Relaxed crystal structures

Y3Ru4Al12 (P63/mmc), relaxed in r2SCAN:
{"group": "P6_3/mmc", "cell": {"a": 8.773, "c": 9.513}, "sites": [["Y", "6h", 0.1933, 0.3866, 0.25], ["Ru", "2a", 0, 0, 0], ["Ru", "6g", 0.5, 0, 0], ["Al", "2b", 0, 0, 0.25], ["Al", "4f", "1/3", "2/3", 0.0082], ["Al", "6h", 0.5611, 0.1222, 0.25], ["Al", "12k", 0.1624, 0.3248, 0.5766]]}

Sc3Ru4Al12 (P63/mmc), relaxed in r2SCAN:
{"group": "P6_3/mmc", "cell": {"a": 8.627, "c": 9.373}, "sites": [["Sc", "6h", 0.1932, 0.3864, 0.25], ["Ru", "2a", 0, 0, 0], ["Ru", "6g", 0.5, 0, 0], ["Al", "2b", 0, 0, 0.25], ["Al", "4f", "1/3", "2/3", 0.0223], ["Al", "6h", 0.5585, 0.117, 0.25], ["Al", "12k", 0.1625, 0.325, 0.5776]]}

CaRuAl (Imma), relaxed in r2SCAN:
{"group": "Imma", "cell": {"a": 5.523, "b": 5.527, "c": 7.364}, "sites": [["Ca", "4e", 0, 0.25, 0.6367], ["Ru", "4a", 0, 0, 0], ["Al", "4c", 0.25, 0.25, 0.25]]}

LaRuAl (P4/nmm), relaxed in r2SCAN:
{"group": "P4/nmm", "origin": 2, "cell": {"a": 4.027, "c": 7.902}, "sites": [["La", "2c", 0.25, 0.25, 0.6764], ["Ru", "2c", 0.25, 0.25, 0.2078], ["Al", "2a", 0.75, 0.25, 0]]}

ScRu3Al2 (Cmmm), relaxed in r2SCAN:
{"group": "Cmmm", "cell": {"a": 12.923, "b": 4.302, "c": 3.088}, "sites": [["Sc", "2a", 0, 0, 0], ["Al", "4g", 0.3367, 0, 0], ["Ru", "2c", 0.5, 0, 0.5], ["Ru", "4h", 0.1775, 0, 0.5]]}

ZrRu3Al2 (Cmmm), relaxed in r2SCAN:
{"group": "Cmmm", "cell": {"a": 12.919, "b": 4.342, "c": 3.132}, "sites": [["Zr", "2a", 0, 0, 0], ["Al", "4g", 0.3337, 0, 0], ["Ru", "2c", 0.5, 0, 0.5], ["Ru", "4h", 0.1747, 0, 0.5]]}

ScRu3Al2 (P-3m1), relaxed in r2SCAN:
{"group": "P-3m1", "cell": {"a": 4.304, "c": 10.67}, "sites": [["Ru", "1a", 0, 0, 0], ["Sc", "2d", "1/3", "2/3", 0.0914], ["Ru", "2d", "1/3", "2/3", 0.8172], ["Al", "2c", 0, 0, 0.2572], ["Ru", "2d", "1/3", "2/3", 0.342], ["Al", "2d", "1/3", "2/3", 0.5788], ["Ru", "1b", 0, 0, 0.5]]}

ZrRu3Al2 (P-3m1), relaxed in SCAN:
{"group": "P-3m1", "cell": {"a": 4.332, "c": 10.706}, "sites": [["Ru", "1a", 0, 0, 0], ["Zr", "2d", "1/3", "2/3", 0.0973], ["Ru", "2d", "1/3", "2/3", 0.8194], ["Al", "2c", 0, 0, 0.2641], ["Ru", "2d", "1/3", "2/3", 0.3433], ["Al", "2d", "1/3", "2/3", 0.5794], ["Ru", "1b", 0, 0, 0.5]]}

TiRu3Al2 (P-3m1), relaxed in revTPSS:
{"group": "P-3m1", "cell": {"a": 4.258, "c": 10.368}, "sites": [["Ru", "1a", 0, 0, 0], ["Ti", "2d", "1/3", "2/3", 0.0899], ["Ru", "2d", "1/3", "2/3", 0.8339], ["Al", "2c", 0, 0, 0.2525], ["Ru", "2d", "1/3", "2/3", 0.3347], ["Al", "2d", "1/3", "2/3", 0.5833], ["Ru", "1b", 0, 0, 0.5]]}

HfRu3Al2 (P-3m1), relaxed in r2SCAN:
{"group": "P-3m1", "cell": {"a": 4.35, "c": 10.647}, "sites": [["Ru", "1a", 0, 0, 0], ["Hf", "2d", "1/3", "2/3", 0.0952], ["Ru", "2d", "1/3", "2/3", 0.8226], ["Al", "2c", 0, 0, 0.2595], ["Ru", "2d", "1/3", "2/3", 0.3436], ["Al", "2d", "1/3", "2/3", 0.5816], ["Ru", "1b", 0, 0, 0.5]]}

Hf2Ru5OsAl4 (P-3m1), relaxed in r2SCAN:
{"group": "P-3m1", "cell": {"a": 4.361, "c": 10.639}, "sites": [["Os", "1a", 0, 0, 0], ["Hf", "2d", "1/3", "2/3", 0.0957], ["Ru", "2d", "1/3", "2/3", 0.8221], ["Al", "2c", 0, 0, 0.2588], ["Ru", "2d", "1/3", "2/3", 0.3447], ["Al", "2d", "1/3", "2/3", 0.5823], ["Ru", "1b", 0, 0, 0.5]]}

Ti2ReRu5Al4 (P-3m1), relaxed in r2SCAN:
{"group": "P-3m1", "cell": {"a": 4.265, "c": 10.496}, "sites": [["Re", "1a", 0, 0, 0], ["Ti", "2d", "1/3", "2/3", 0.0923], ["Ru", "2d", "1/3", "2/3", 0.8327], ["Al", "2c", 0, 0, 0.2563], ["Ru", "2d", "1/3", "2/3", 0.3372], ["Al", "2d", "1/3", "2/3", 0.5833], ["Ru", "1b", 0, 0, 0.5]]}

Ti2Ru5OsAl4 (P-3m1), relaxed in SCAN:
{"group": "P-3m1", "cell": {"a": 4.249, "c": 10.367}, "sites": [["Os", "1a", 0, 0, 0], ["Ti", "2d", "1/3", "2/3", 0.0905], ["Ru", "2d", "1/3", "2/3", 0.8323], ["Al", "2c", 0, 0, 0.254], ["Ru", "2d", "1/3", "2/3", 0.336], ["Al", "2d", "1/3", "2/3", 0.5833], ["Ru", "1b", 0, 0, 0.5]]}

Sc2Ru5RhAl4 (P-3m1), relaxed in SCAN:
{"group": "P-3m1", "cell": {"a": 4.287, "c": 10.618}, "sites": [["Rh", "1a", 0, 0, 0], ["Sc", "2d", "1/3", "2/3", 0.0932], ["Ru", "2d", "1/3", "2/3", 0.8183], ["Al", "2c", 0, 0, 0.2598], ["Ru", "2d", "1/3", "2/3", 0.3414], ["Al", "2d", "1/3", "2/3", 0.5787], ["Ru", "1b", 0, 0, 0.5]]}

TiRu2OsAl2 (P-3m1), relaxed in SCAN:
{"group": "P-3m1", "cell": {"a": 4.254, "c": 10.366}, "sites": [["Ru", "1a", 0, 0, 0], ["Ti", "2d", "1/3", "2/3", 0.089], ["Os", "2d", "1/3", "2/3", 0.8327], ["Al", "2c", 0, 0, 0.2538], ["Ru", "2d", "1/3", "2/3", 0.3354], ["Al", "2d", "1/3", "2/3", 0.5825], ["Ru", "1b", 0, 0, 0.5]]}

TiRuOsAl (F-43m), relaxed in r2SCAN:
{"group": "F-43m", "cell": {"a": 6.071}, "sites": [["Al", "4a", 0, 0, 0], ["Ti", "4b", 0.5, 0.5, 0.5], ["Ru", "4c", 0.25, 0.25, 0.25], ["Os", "4d", 0.75, 0.75, 0.75]]}

TiRu2OsAl2 (P-3m1), relaxed in r2SCAN:
{"group": "P-3m1", "cell": {"a": 4.278, "c": 10.413}, "sites": [["Ru", "1a", 0, 0, 0], ["Ti", "2d", "1/3", "2/3", 0.0892], ["Os", "2d", "1/3", "2/3", 0.8327], ["Al", "2c", 0, 0, 0.2531], ["Ru", "2d", "1/3", "2/3", 0.3351], ["Al", "2d", "1/3", "2/3", 0.5824], ["Ru", "1b", 0, 0, 0.5]]}

TiRu2OsAl2 (Pmma), relaxed in r2SCAN:
{"group": "Pmma", "cell": {"a": 4.268, "b": 3.03, "c": 12.753}, "sites": [["Ti", "2e", 0.25, 0, 0.0898], ["Al", "2e", 0.25, 0, 0.4208], ["Al", "2e", 0.25, 0, 0.7473], ["Os", "2f", 0.25, 0.5, 0.9166], ["Ru", "2f", 0.25, 0.5, 0.2538], ["Ru", "2f", 0.25, 0.5, 0.5845]]}

TiRu2OsAl2 (Cmmm), relaxed in r2SCAN:
{"group": "Cmmm", "cell": {"a": 12.746, "b": 4.262, "c": 3.034}, "sites": [["Ti", "2a", 0, 0, 0], ["Al", "4g", 0.3342, 0, 0], ["Os", "2c", 0.5, 0, 0.5], ["Ru", "4h", 0.1695, 0, 0.5]]}

TiRu2OsAl2 (P4/mmm), relaxed in r2SCAN:
{"group": "P4/mmm", "cell": {"a": 4.259, "c": 9.066}, "sites": [["Ti", "2g", 0, 0, 0.3285], ["Ru", "4i", 0, 0.5, 0.1626], ["Os", "2e", 0, 0.5, 0.5], ["Al", "1a", 0, 0, 0], ["Al", "1c", 0.5, 0.5, 0], ["Al", "2h", 0.5, 0.5, 0.3299]]}
